Relaxed crystal structures

SrBiFeTiO6 (Pc), relaxed in r2SCAN+U:
{"group": "Pc", "cell": {"a": 7.91, "b": 5.541, "c": 5.592, "beta": 90.36}, "sites": [["Bi", "2a", 0.24, 0.7501, 0.055], ["Sr", "2a", 0.7548, 0.747, -0.0083], ["Fe", "2a", 0.0095, 0.2485, -0.0071], ["Ti", "2a", 0.5203, 0.2475, 0.0042], ["O", "2a", 0.2755, 0.8132, 0.4541], ["O", "2a", 0.7663, 0.7089, 0.4834], ["O", "2a", 0.0612, 0.472, 0.2602], ["O", "2a", 1.0092, 0.0532, 0.6773], ["O", "2a", 0.4989, 0.5082, 0.2161], ["O", "2a", 0.547, -0.0059, 0.7304]]}
